Relaxed crystal structures

PdSe (P42/mbc), relaxed in r2SCAN:
{"group": "P4_2/mbc", "cell": {"a": 11.688, "c": 7.057}, "sites": [["Pd", "8g", 0.1128, 0.6128, 0.25], ["Pd", "8h", 0.0448, 0.1303, 0], ["Pd", "8h", 0.2314, 0.3578, 0], ["Se", "8g", 0.4036, 0.9036, 0.25], ["Se", "16i", 0.1103, 0.823, 0.2245]]}
